Relaxed crystal structures

Pd2Pt (P-3m1), relaxed in r2SCAN:
{"group": "P-3m1", "cell": {"a": 2.765, "c": 6.821}, "sites": [["Pd", "2d", "1/3", "2/3", 0.335], ["Pt", "1a", 0, 0, 0]]}
